Relaxed structures from a DFT study of an O vacancy in amorphous Ga-Zn oxide (Ga:Zn = 5:1)

They can include metastable forms and reference structures, such as a clean host or a free molecule. Learned potentials proposed many of the starting structures, and made any amorphous part.

A periodic cell (Ga60O101Zn12, charge +2), relaxed in r2SCAN:
173
Lattice="12.8299 0 0 0 12.8299 0 0 0 12.8299" pbc="T T T"
Ga 5.392 3.591 0.031
O 10.062 4.653 0.177
O 12.129 6.579 0.234
O 0.035 4.038 0.308
Ga 5.499 6.852 0.431
Ga 11.167 8.124 0.383
O 3.162 3.229 0.468
O 0.285 11.737 0.609
Ga 0.235 2.273 0.747
O 3.167 0.361 0.933
O 11.398 1.54 0.927
Ga 8.46 4.081 0.875
O 4.817 5.163 0.888
O 4.168 7.952 0.941
Ga 7.226 1.237 1.072
Ga 2.978 5.016 1.134
O 8.808 2.269 1.227
O 5.645 11.167 1.214
Ga 8.905 11.425 1.172
O 5.776 2.339 1.338
Ga 11.603 5.048 1.285
Ga 8.47 8.129 1.446
Ga 11.611 12.564 1.389
O 2.889 10.234 1.516
O 6.879 7.157 1.579
Ga 3.944 11.733 1.636
Zn 0.888 9.904 1.705
Ga 3.035 1.949 1.786
O 1.474 7.926 1.841
O 8.104 9.856 2.043
O 10.813 8.69 2.098
O 7.684 12.579 2.057
O 1.248 1.924 2.299
O 10.39 11.454 2.312
O 7.784 4.395 2.498
O 9.122 6.742 2.542
Zn 10.194 2.251 2.6
Zn 3.484 8.521 2.62
O 11.161 3.882 2.75
O 2.173 5.152 2.787
Ga 6.706 10.844 2.81
O 12.063 6.182 2.936
Zn 6.155 3.377 3.071
Ga 7.339 6.085 3.143
Ga 1.044 6.643 3.094
O 12.109 0.347 3.189
O 3.794 2.503 3.34
O 12.757 10.17 3.397
O 4.334 12.324 3.45
Ga 10.575 7.341 3.483
Ga 10.886 10.16 3.533
O 5.385 9.743 3.675
Ga 0.846 0.963 3.946
O 5.843 5.083 3.89
O 9.441 1.138 4.086
O 6.368 1.68 4.054
Zn 2.296 3.765 4.161
O 2.752 9.699 4.175
Ga 4.619 1.153 4.299
Ga 7.741 0.542 4.444
Ga 11.449 4.778 4.365
O 4.144 7.344 4.382
O 7.25 7.341 4.549
O 10.009 8.841 4.511
O 7.234 11.595 4.465
Ga 10.937 0.239 4.615
Ga 4.175 10.855 4.595
Ga 1.125 10.616 4.664
O 1.745 12.341 4.74
O 1.253 7.156 4.83
O 1.3 2.378 5.012
Ga 5.734 8.41 5.008
Ga 4.655 5.689 5.074
O 10.573 6.262 5.086
O 10.826 11.348 5.215
O 0.224 4.708 5.406
O 10.823 3.366 5.524
Ga 2.673 8.265 5.511
O 3.487 4.383 5.636
Ga 8.538 8.338 5.551
O 12.209 0.92 5.755
O 3.958 1.354 6.022
Ga 12.629 2.886 6.009
O 7.055 9.357 5.979
O 1.271 9.626 6.2
O 4.244 11.411 6.319
O 7.409 0.348 6.381
O 4.403 8.788 6.414
Ga 7.21 11.244 6.383
Ga 0.97 6.061 6.495
Zn 2.738 12.701 6.531
O 8.303 5.042 6.593
Ga 4.19 3.044 6.682
O 5.377 6.104 6.846
Ga 9.649 3.86 6.894
Ga 10.544 6.626 6.932
O 6.068 3.187 6.95
O 2.461 7.137 7.01
Ga 10.508 11.274 7.046
O 9.277 7.9 7.171
O 8.817 10.704 7.205
Ga 6.732 4.938 7.406
O 12.396 7.202 7.433
Ga 7.231 1.789 7.468
Ga 0.261 8.946 7.524
Ga 12.577 0.569 7.57
O 8.942 2.406 7.795
O 12.642 2.4 7.831
Ga 4.141 7.159 7.849
Ga 4.644 10.157 7.798
O 1.268 12.391 7.821
O 10.786 5.022 7.855
O 11.573 9.977 7.881
O 1.111 4.925 8.014
O 6.417 10.681 8.094
O 10.959 12.749 8.107
O 3.792 3.357 8.479
Ga 7.94 9.568 8.491
Zn 12.338 4.033 8.738
O 4.477 8.619 8.971
O 1.228 9.326 9.048
O 3.563 11.273 8.986
Ga 2.569 4.702 9.088
Ga 1.702 11.122 9.149
Zn 9.908 1.361 9.158
O 6.383 1.598 9.168
O 6.492 4.6 9.285
O 3.5 6.237 9.371
Ga 5.343 3.131 9.509
Zn 12.166 6.641 9.541
Ga 10.881 9.614 9.534
O 7.576 8.054 9.584
O 9.123 10.059 9.849
Zn 2.371 7.815 10.01
O 10.76 7.859 10.008
O 8.817 12.814 10.008
Zn 5.754 8.187 10.348
Ga 7.153 0.552 10.513
O 11.9 4.804 10.479
Ga 4.187 12.093 10.516
O 1.855 3.872 10.6
O 8.936 5.713 10.659
O 0.818 6.736 10.714
Ga 9.04 7.622 10.695
O 3.231 0.811 10.816
O 10.025 2.585 10.76
O 1.113 11.681 10.819
Ga 7.143 5.307 10.88
O 11.247 10.81 10.878
O 5.965 12.021 10.879
Ga 10.227 4.373 11.144
Ga 9.446 11.472 11.134
O 4.665 3.162 11.204
Ga 2.795 2.523 11.476
O 6.09 6.654 11.518
Ga 0.7 5.017 11.607
O 2.314 8.662 11.755
O 5.386 9.366 11.837
Ga 12.755 10.77 11.874
O 3.484 11.3 12.048
O 7.561 1.19 12.126
O 1.248 1.563 12.216
Ga 2.096 12.707 12.162
O 7.148 4.16 12.348
Ga 6.304 10.841 12.311
Zn 9.724 1.501 12.357
O 8.12 10.856 12.354
O 9.384 8.084 12.56
O 2.013 5.866 12.725
Ga 1.153 7.538 12.711
O 12.68 9.129 12.74
Ga 3.669 9.447 12.66
O 10.1 12.373 12.761

A periodic cell (Ga60O101Zn12, charge +2), relaxed in HSE06:
173
Lattice="12.8299 0 0 0 12.8299 0 0 0 12.8299" pbc="T T T"
Ga 5.398 3.589 0.032
O 10.061 4.654 0.179
O 12.126 6.574 0.247
O 0.024 4.021 0.295
Ga 5.495 6.845 0.425
Ga 11.173 8.119 0.401
O 3.16 3.216 0.464
O 0.255 11.722 0.629
Ga 0.23 2.255 0.723
O 3.178 0.347 0.917
O 11.4 1.527 0.918
Ga 8.462 4.082 0.878
O 4.8 5.162 0.862
O 4.185 7.963 0.936
Ga 7.234 1.244 1.075
Ga 2.97 4.999 1.127
O 8.812 2.276 1.232
O 5.641 11.173 1.216
Ga 8.897 11.425 1.175
O 5.798 2.358 1.346
Ga 11.607 5.037 1.284
Ga 8.455 8.131 1.439
Ga 11.595 12.557 1.4
O 2.885 10.233 1.503
O 6.88 7.143 1.566
Ga 3.94 11.725 1.642
Zn 0.877 9.896 1.709
Ga 3.016 1.929 1.768
O 1.478 7.915 1.847
O 8.092 9.855 2.034
O 7.676 12.579 2.045
O 10.845 8.688 2.112
O 1.236 1.88 2.268
O 10.379 11.444 2.317
O 7.805 4.409 2.505
O 9.115 6.768 2.542
Zn 10.198 2.248 2.606
Zn 3.471 8.519 2.607
O 11.161 3.885 2.751
O 2.169 5.139 2.777
Ga 6.705 10.852 2.809
O 12.066 6.175 2.937
Zn 6.192 3.38 3.083
Ga 7.339 6.094 3.142
Ga 1.045 6.627 3.093
O 12.075 0.365 3.195
O 3.768 2.472 3.322
O 12.757 10.187 3.406
Ga 10.575 7.343 3.479
Ga 10.889 10.158 3.538
O 4.316 12.318 3.453
O 5.388 9.753 3.675
Ga 0.828 0.957 3.929
O 5.845 5.09 3.878
O 9.429 1.134 4.099
O 6.354 1.682 4.069
Zn 2.321 3.748 4.155
O 2.754 9.701 4.176
Ga 4.605 1.15 4.292
Ga 11.452 4.778 4.364
O 4.153 7.342 4.382
Ga 7.731 0.556 4.468
O 10.004 8.841 4.504
O 7.216 11.616 4.463
Ga 10.924 0.239 4.632
O 7.245 7.341 4.552
Ga 4.178 10.848 4.598
Ga 1.131 10.614 4.667
O 1.72 12.346 4.74
O 1.268 7.142 4.824
O 1.257 2.39 4.969
Ga 5.738 8.418 4.998
Ga 4.667 5.691 5.072
O 10.576 6.26 5.074
O 10.814 11.351 5.226
O 0.205 4.714 5.429
O 10.817 3.368 5.521
Ga 2.68 8.258 5.501
O 3.515 4.368 5.62
Ga 8.539 8.333 5.551
O 12.197 0.918 5.766
O 3.941 1.363 6.011
Ga 12.615 2.883 6.001
O 7.064 9.368 5.953
O 1.261 9.609 6.187
O 4.229 11.408 6.317
O 7.411 0.349 6.391
O 4.406 8.796 6.395
Ga 7.223 11.24 6.372
Ga 0.972 6.066 6.496
Zn 2.73 12.7 6.525
O 8.287 5.018 6.593
Ga 4.197 3.04 6.687
O 5.374 6.092 6.85
Ga 9.646 3.861 6.89
Ga 10.561 6.625 6.915
O 6.067 3.176 6.971
O 2.478 7.128 6.993
Ga 10.51 11.272 7.055
O 9.287 7.881 7.152
O 8.819 10.703 7.208
Ga 6.727 4.929 7.412
O 12.402 7.207 7.432
Ga 7.237 1.786 7.481
Ga 0.258 8.952 7.522
Ga 12.579 0.572 7.573
O 8.945 2.406 7.795
O 12.649 2.401 7.822
O 10.782 5.024 7.842
Ga 4.144 7.157 7.845
Ga 4.649 10.153 7.784
O 1.266 12.394 7.835
O 11.574 9.979 7.893
O 1.12 4.937 8.019
O 6.418 10.686 8.076
O 10.966 12.747 8.11
O 3.8 3.368 8.481
Ga 7.937 9.612 8.519
Zn 12.341 4.043 8.719
O 4.52 8.611 8.943
O 1.234 9.331 9.036
O 3.566 11.258 8.988
Ga 2.572 4.706 9.09
Zn 9.91 1.364 9.163
O 6.391 1.604 9.178
Ga 1.706 11.123 9.156
O 6.495 4.6 9.293
O 3.485 6.249 9.364
Ga 5.347 3.132 9.512
Ga 10.88 9.632 9.545
Zn 12.149 6.649 9.562
O 7.604 8.096 9.608
O 9.136 10.11 9.842
O 8.821 0.006 10.037
Zn 2.348 7.806 10.015
O 10.754 7.88 10.017
Zn 5.769 8.197 10.352
Ga 7.154 0.561 10.526
O 11.898 4.804 10.473
Ga 4.198 12.085 10.505
O 1.866 3.876 10.603
O 8.937 5.716 10.671
O 0.804 6.733 10.729
Ga 9.049 7.617 10.709
O 3.246 0.808 10.803
O 10.036 2.592 10.768
O 1.12 11.666 10.833
Ga 7.146 5.308 10.886
O 11.25 10.812 10.896
O 5.97 12.03 10.882
Ga 9.448 11.485 11.149
O 4.673 3.154 11.208
Ga 10.233 4.374 11.152
Ga 2.802 2.52 11.469
O 6.096 6.656 11.517
Ga 0.697 5.011 11.606
O 2.323 8.641 11.763
O 5.387 9.379 11.833
Ga 12.752 10.773 11.892
O 3.494 11.295 12.032
O 7.551 1.21 12.132
Ga 2.123 12.706 12.138
O 1.262 1.552 12.203
Ga 6.301 10.85 12.316
Zn 9.726 1.505 12.362
O 7.149 4.171 12.356
O 8.114 10.864 12.356
O 9.393 8.086 12.571
O 1.995 5.854 12.735
Ga 1.153 7.531 12.717
O 12.684 9.119 12.741
Ga 3.672 9.446 12.654
O 10.088 12.373 12.773

A periodic cell (Ga60O101Zn12, charge +2), relaxed in r2SCAN:
173
Lattice="12.8299 0 0 0 12.8299 0 0 0 12.8299" pbc="T T T"
Ga 5.422 3.589 0.05
O 12.252 6.557 0.068
Ga 1.227 7.531 0.1
O 10.057 4.743 0.341
Ga 11.211 8.081 0.328
Ga 5.473 6.848 0.41
O 0.351 11.756 0.448
O 3.045 3.188 0.487
O 0.052 4.029 0.45
Ga 0.235 2.248 0.812
O 4.761 5.155 0.845
O 3.116 0.337 0.937
O 4.116 7.937 0.887
O 11.429 1.46 1.033
Ga 8.485 4.04 0.998
Ga 11.55 12.473 0.954
Ga 2.922 4.984 1.073
Ga 8.902 11.396 1.095
Ga 7.197 1.238 1.204
O 5.653 11.235 1.205
O 8.822 2.231 1.388
O 5.741 2.356 1.392
Ga 11.608 5.007 1.409
Ga 8.48 8.145 1.405
O 6.861 7.195 1.546
O 2.9 10.212 1.471
Zn 0.94 9.926 1.712
Ga 3.933 11.728 1.662
Ga 3.005 1.913 1.819
O 1.524 7.913 1.913
O 10.85 8.666 2.04
O 8.139 9.878 2.053
O 10.507 11.459 2.091
O 7.745 12.535 2.061
O 1.213 1.87 2.367
O 9.101 6.771 2.52
O 7.744 4.41 2.568
Zn 3.561 8.569 2.617
O 2.159 5.139 2.741
Zn 10.328 2.073 2.78
O 12.075 6.228 2.821
Ga 6.755 10.947 2.824
O 11.088 3.871 2.883
Zn 6.093 3.43 3.127
Ga 7.316 6.126 3.116
Ga 1.052 6.599 3.134
O 12.808 10.286 3.334
O 3.696 2.523 3.374
Ga 10.596 7.307 3.433
Ga 10.93 10.198 3.4
O 4.251 12.365 3.477
O 5.415 9.823 3.621
O 11.829 0.994 3.789
O 5.789 5.172 3.848
Ga 0.766 1.172 4.067
O 6.256 1.738 4.095
O 2.776 9.85 4.141
Zn 2.244 3.803 4.215
O 4.173 7.427 4.347
Ga 4.516 1.187 4.36
O 9.302 1.277 4.406
Ga 11.436 4.648 4.511
O 7.262 7.38 4.52
O 10.104 8.832 4.452
O 7.122 11.74 4.532
Ga 1.146 10.722 4.646
Ga 7.619 0.689 4.671
Ga 4.252 10.9 4.675
O 1.319 7.343 4.76
O 1.544 12.495 4.845
O 10.739 11.338 4.945
O 10.561 6.221 5.045
Ga 5.775 8.49 4.951
Ga 10.754 0.386 5.089
O 0.368 4.898 5.129
Ga 4.645 5.764 5.076
O 1.25 2.457 5.258
Ga 8.566 8.428 5.409
Ga 2.747 8.416 5.483
O 3.509 4.434 5.615
O 7.125 9.451 5.881
O 11.142 3.457 5.98
O 3.88 1.435 6.075
O 4.447 9.021 6.245
O 1.324 9.741 6.196
Ga 1.013 6.243 6.328
Ga 7.238 11.319 6.433
O 4.227 11.558 6.367
O 7.325 0.434 6.547
Ga 0.243 3.433 6.518
Zn 2.647 12.785 6.584
O 8.336 5.011 6.666
Ga 4.136 3.118 6.751
O 5.39 6.146 6.845
Ga 10.54 6.774 6.84
Ga 10.599 11.097 6.77
O 11.186 0.076 6.912
O 2.531 7.243 6.958
O 6.035 3.23 7.051
O 9.261 8.065 7.09
Ga 9.751 3.961 7.16
O 12.415 7.298 7.155
O 8.886 10.811 7.182
Ga 6.74 4.971 7.441
Ga 0.308 8.966 7.465
Ga 7.254 1.887 7.638
O 1.148 4.807 7.572
Ga 4.704 10.179 7.768
Ga 4.122 7.06 7.922
O 11.631 10.029 7.866
O 1.215 12.324 7.881
O 0.262 2.332 7.977
O 8.98 2.483 7.984
O 10.707 5.353 8
Ga 12.552 0.585 8.113
O 6.495 10.625 8.074
Ga 8.05 9.459 8.339
O 3.684 3.452 8.522
O 4.617 8.567 8.845
O 1.206 9.254 9.047
O 3.603 11.198 9.009
Ga 2.227 4.779 9.088
Ga 1.749 11.039 9.109
O 6.348 1.702 9.291
O 6.454 4.664 9.331
Zn 11.941 6.089 9.287
O 3.387 6.183 9.37
Zn 9.904 1.529 9.453
Ga 5.241 3.235 9.525
O 7.636 8.008 9.534
Ga 10.948 9.493 9.499
O 11.733 0.979 9.725
O 9.189 9.995 9.745
Zn 12.673 2.699 9.912
O 10.847 7.729 9.948
O 8.754 -0.001 9.979
Zn 2.151 7.675 9.996
O 0.832 6.195 10.113
Zn 5.824 8.212 10.308
O 1.632 3.669 10.547
Ga 4.151 12.086 10.529
Ga 7.119 0.593 10.576
O 11.841 4.41 10.638
Ga 9.102 7.614 10.644
O 8.937 5.728 10.732
O 3.171 0.787 10.843
O 1.138 11.614 10.751
Ga 7.149 5.309 10.932
O 11.25 10.654 10.899
O 5.93 12.046 10.884
O 9.601 2.713 11.014
Ga 9.424 11.423 11.001
O 4.607 3.192 11.253
Ga 10.138 4.402 11.32
Ga 2.772 2.496 11.496
O 6.083 6.67 11.511
Ga 0.548 5.04 11.645
O 2.235 8.55 11.724
O 5.367 9.383 11.793
Ga 0.008 10.637 11.767
O 3.427 11.264 12.03
O 1.158 1.545 12.21
Ga 2.012 12.666 12.174
O 7.488 1.095 12.254
O 8.12 10.813 12.29
Ga 6.286 10.86 12.3
O 7.172 4.174 12.428
Zn 9.557 1.494 12.46
O 9.431 8.081 12.526
O 1.997 5.847 12.594
Ga 3.633 9.421 12.579
O 10.062 12.396 12.591
O 12.742 9.127 12.822

A periodic cell (Ga60O101Zn12, charge +2), relaxed in HSE06:
173
Lattice="12.8299 0 0 0 12.8299 0 0 0 12.8299" pbc="T T T"
Ga 5.423 3.585 0.051
O 12.253 6.561 0.071
Ga 1.224 7.519 0.103
O 10.054 4.742 0.349
Ga 11.22 8.082 0.342
O 0.034 4.018 0.444
Ga 5.468 6.839 0.404
O 0.332 11.759 0.448
O 3.046 3.175 0.486
Ga 0.226 2.239 0.807
O 4.747 5.152 0.824
O 3.111 0.317 0.944
O 4.13 7.943 0.885
O 11.427 1.45 1.04
Ga 8.481 4.04 1.002
Ga 11.539 12.467 0.965
Ga 2.915 4.967 1.069
Ga 8.895 11.393 1.094
Ga 7.2 1.24 1.202
O 5.647 11.239 1.207
O 8.818 2.235 1.389
O 5.761 2.37 1.399
Ga 11.607 4.998 1.415
Ga 8.463 8.146 1.395
O 6.862 7.18 1.533
O 2.9 10.205 1.469
Zn 0.937 9.906 1.714
Ga 3.93 11.716 1.678
Ga 2.984 1.895 1.81
O 1.527 7.897 1.91
O 8.125 9.876 2.037
O 7.736 12.532 2.049
O 10.882 8.666 2.051
O 10.498 11.446 2.091
O 1.199 1.853 2.358
O 9.096 6.795 2.517
O 7.764 4.422 2.576
Zn 3.566 8.568 2.613
O 2.154 5.129 2.733
Zn 10.33 2.079 2.791
O 12.074 6.226 2.815
Ga 6.752 10.952 2.822
O 11.086 3.878 2.894
Zn 6.127 3.431 3.141
Ga 7.317 6.133 3.114
Ga 1.051 6.587 3.133
O 12.814 10.301 3.334
O 3.681 2.492 3.361
Ga 10.595 7.312 3.427
Ga 10.939 10.194 3.402
O 4.247 12.356 3.489
O 5.416 9.831 3.618
O 11.824 0.992 3.799
O 5.795 5.177 3.841
Ga 0.759 1.175 4.065
O 6.25 1.741 4.112
O 2.778 9.854 4.141
Zn 2.272 3.794 4.21
Ga 4.511 1.182 4.357
O 9.299 1.261 4.41
O 4.186 7.426 4.353
O 10.094 8.833 4.441
Ga 11.432 4.66 4.516
O 7.26 7.382 4.519
O 7.117 11.751 4.529
Ga 1.152 10.728 4.642
Ga 7.613 0.695 4.684
Ga 4.255 10.89 4.691
O 1.338 7.331 4.753
O 1.535 12.501 4.848
Ga 5.78 8.499 4.939
O 10.746 11.327 4.949
O 10.561 6.233 5.039
Ga 10.75 0.369 5.084
O 0.357 4.913 5.137
Ga 4.661 5.766 5.077
O 1.234 2.475 5.236
Ga 8.565 8.428 5.406
Ga 2.753 8.416 5.473
O 3.538 4.424 5.606
O 7.13 9.461 5.855
O 11.139 3.48 5.986
O 3.872 1.444 6.068
O 4.448 9.051 6.218
O 1.315 9.734 6.179
Ga 1.018 6.25 6.327
Ga 7.248 11.316 6.422
O 4.225 11.565 6.374
Ga 0.243 3.446 6.506
O 7.331 0.434 6.553
Zn 2.646 12.787 6.584
O 8.324 5.003 6.676
Ga 4.145 3.115 6.755
Ga 10.552 6.787 6.831
Ga 10.604 11.094 6.772
O 11.194 0.066 6.904
O 5.388 6.137 6.852
O 2.546 7.246 6.945
O 6.037 3.224 7.066
O 12.423 7.309 7.143
O 9.262 8.064 7.08
Ga 9.747 3.973 7.162
O 8.89 10.806 7.169
Ga 6.735 4.963 7.451
Ga 0.309 8.975 7.459
Ga 7.261 1.885 7.645
O 1.161 4.81 7.564
Ga 4.71 10.181 7.761
Ga 4.121 7.054 7.922
O 11.629 10.024 7.868
O 1.215 12.329 7.895
O 0.263 2.336 7.955
O 8.981 2.492 7.985
O 10.7 5.372 7.994
Ga 12.553 0.593 8.101
O 6.504 10.618 8.055
Ga 8.058 9.475 8.346
O 3.694 3.455 8.524
O 4.65 8.559 8.816
O 1.212 9.26 9.033
O 3.604 11.186 9.016
Ga 2.225 4.777 9.085
Ga 1.751 11.042 9.117
O 6.355 1.704 9.296
O 6.455 4.659 9.34
Zn 11.921 6.094 9.303
O 3.371 6.189 9.362
Zn 9.898 1.535 9.461
Ga 5.243 3.23 9.531
Ga 10.944 9.507 9.502
O 7.661 8.037 9.556
O 11.734 0.997 9.702
O 9.198 10.035 9.727
Zn 12.677 2.709 9.888
O 8.75 0.01 9.999
Zn 2.128 7.67 9.999
O 10.84 7.746 9.953
O 0.825 6.18 10.112
Zn 5.835 8.221 10.307
O 1.635 3.663 10.543
Ga 4.146 12.076 10.534
Ga 7.112 0.594 10.583
O 11.834 4.413 10.64
O 8.936 5.727 10.749
Ga 9.111 7.605 10.659
O 3.171 0.778 10.85
O 1.143 11.599 10.763
Ga 7.148 5.309 10.938
O 11.247 10.657 10.904
O 5.921 12.053 10.894
O 9.611 2.715 11.028
Ga 9.42 11.43 11.007
O 4.609 3.177 11.257
Ga 10.139 4.398 11.335
Ga 2.771 2.487 11.497
O 6.086 6.671 11.509
Ga 0.545 5.03 11.642
O 2.241 8.526 11.734
O 5.36 9.393 11.787
Ga 12.825 10.646 11.778
O 3.421 11.255 12.028
O 1.167 1.538 12.221
Ga 2.015 12.659 12.177
O 7.477 1.105 12.255
O 8.111 10.82 12.289
Ga 6.278 10.863 12.305
O 7.168 4.181 12.434
Zn 9.547 1.489 12.465
O 9.441 8.084 12.535
O 1.981 5.83 12.602
Ga 3.63 9.415 12.578
O 10.055 12.39 12.601
O 12.745 9.128 12.819

A periodic cell (Ga60O101Zn12), relaxed in r2SCAN:
173
Lattice="12.8299 0 0 0 12.8299 0 0 0 12.8299" pbc="T T T"
O 10.023 12.312 0.012
Ga 5.498 3.623 0.131
O 10.107 4.684 0.132
Ga 1.208 7.588 0.084
O 9.528 8.569 0.088
O 12.188 6.639 0.271
O 0.132 4.028 0.384
Ga 5.474 6.891 0.438
O 3.173 3.071 0.594
Ga 11.226 8.225 0.553
O 0.071 11.674 0.677
Ga 0.249 2.228 0.763
O 4.752 5.189 0.817
O 11.411 1.503 0.916
Ga 8.582 4.084 0.957
O 4.215 8.072 0.961
Ga 7.248 1.269 1.115
Ga 2.931 4.888 1.131
Ga 3.674 12.01 1.114
O 5.469 11.321 1.17
O 8.854 2.261 1.305
Ga 11.659 5.059 1.263
Ga 8.806 11.374 1.257
O 5.874 2.436 1.477
Ga 8.358 8.28 1.452
O 2.824 10.356 1.486
Ga 11.49 12.534 1.46
O 6.859 7.161 1.595
Ga 3.166 1.508 1.734
Zn 0.857 10.025 1.763
O 1.545 7.96 1.946
O 7.88 9.952 2.129
O 7.619 12.629 2.124
O 1.323 1.647 2.173
O 11.322 8.743 2.351
O 10.299 11.447 2.432
O 9.142 6.946 2.534
O 7.953 4.476 2.591
Zn 3.537 8.754 2.611
Zn 10.274 2.154 2.684
O 11.131 3.863 2.688
O 2.194 5.093 2.792
Ga 6.464 11.089 2.835
O 12.121 6.121 2.928
Ga 7.403 6.167 3.149
Ga 1.101 6.604 3.114
Zn 6.369 3.417 3.189
O 11.978 0.52 3.305
O 3.694 2.302 3.336
Ga 10.637 7.433 3.456
O 0 10.495 3.473
O 4.685 12.33 3.614
O 5.361 9.754 3.723
Ga 10.984 10.234 3.654
Ga 0.846 1 3.889
O 5.905 5.124 3.894
Zn 2.407 3.64 4.101
O 9.466 1.128 4.217
O 6.428 1.79 4.227
O 2.764 9.748 4.23
Ga 11.378 4.79 4.281
Ga 4.684 1.164 4.383
O 4.2 7.35 4.425
O 7.273 11.625 4.538
Ga 7.761 0.577 4.555
O 7.285 7.353 4.604
O 10.034 8.907 4.571
Ga 4.185 10.913 4.648
O 1.808 12.463 4.746
Ga 10.966 0.285 4.842
O 1.348 7.094 4.836
Ga 1.2 10.721 4.771
O 1.055 2.528 4.873
O 10.482 6.291 4.946
Ga 5.746 8.434 5.035
Ga 4.696 5.696 5.09
O 10.932 11.37 5.377
O 10.6 3.519 5.469
O 0.024 4.8 5.515
Ga 2.703 8.252 5.524
O 3.541 4.347 5.595
Ga 8.561 8.385 5.566
O 12.225 1.003 5.996
Ga 12.411 2.972 5.996
O 3.961 1.415 6.102
O 7.06 9.341 6.067
O 1.269 9.626 6.232
O 4.402 8.814 6.446
Ga 7.244 11.28 6.407
O 4.143 11.419 6.401
O 7.456 0.389 6.482
Ga 1.093 5.964 6.509
Zn 2.714 12.777 6.574
Ga 4.253 3.095 6.744
Ga 10.881 6.738 6.663
O 5.372 6.089 6.882
O 6.142 3.269 6.969
O 2.557 7.056 7.001
O 9.44 7.794 7.099
O 12.585 7.221 7.224
O 8.829 10.635 7.203
Ga 10.538 11.198 7.199
Ga 9.989 3.859 7.258
Ga 7.275 1.858 7.532
O 8.402 5.254 7.478
Ga 6.653 4.977 7.633
Ga 0.235 8.959 7.558
O 11.679 2.849 7.73
O 1.205 12.273 7.735
Ga 12.527 0.64 7.821
Ga 4.628 10.206 7.84
O 8.941 2.475 7.932
Ga 4.2 7.227 7.876
O 1.223 4.703 7.989
O 10.787 5.436 7.982
O 11.52 9.866 8.064
O 6.388 10.797 8.093
O 10.915 12.695 8.209
O 3.859 3.394 8.539
Ga 7.808 9.581 8.462
Ga 9.041 6.639 8.746
O 7.473 7.811 8.998
O 4.577 8.667 8.984
O 1.312 9.218 9.018
Ga 1.682 11 9.018
Zn 12.827 3.476 9.129
Ga 2.64 4.765 9.134
O 3.518 11.265 9.073
Zn 9.909 1.309 9.214
O 6.403 1.628 9.212
O 0.312 1.52 9.34
O 3.566 6.29 9.411
Zn 12.066 6.311 9.395
O 6.331 4.647 9.477
Ga 5.34 3.098 9.636
O 10.562 7.523 9.614
Ga 10.634 9.311 9.667
O 8.939 9.999 9.863
Zn 2.303 7.735 10.045
O 8.789 12.767 10.109
O 8.952 5.422 10.338
Zn 5.917 8.173 10.306
O 3.075 0.972 10.49
O 11.97 4.566 10.548
O 0.789 6.561 10.471
Ga 1.2 0.646 10.635
Ga 7.14 0.558 10.573
O 0.913 11.653 10.619
Ga 4.015 12.197 10.588
O 1.947 3.891 10.656
O 10.041 2.464 10.831
O 5.812 12.176 10.932
Ga 7.236 5.356 10.972
O 11.119 10.548 10.979
Ga 10.237 4.261 11.111
Ga 9.356 11.339 11.191
O 4.744 3.023 11.362
Ga 2.882 2.563 11.605
Ga 0.704 5.057 11.625
O 6.188 6.723 11.563
O 5.369 9.404 11.735
O 2.328 8.584 11.776
Ga 12.685 10.781 11.914
O 3.488 11.379 12.129
O 7.502 1.311 12.159
O 1.246 1.625 12.163
Ga 6.167 10.92 12.316
Zn 9.698 1.421 12.405
O 7.969 10.966 12.402
O 7.223 4.25 12.472
Ga 3.664 9.483 12.621
O 2.02 5.883 12.744
O 12.778 9.131 12.78
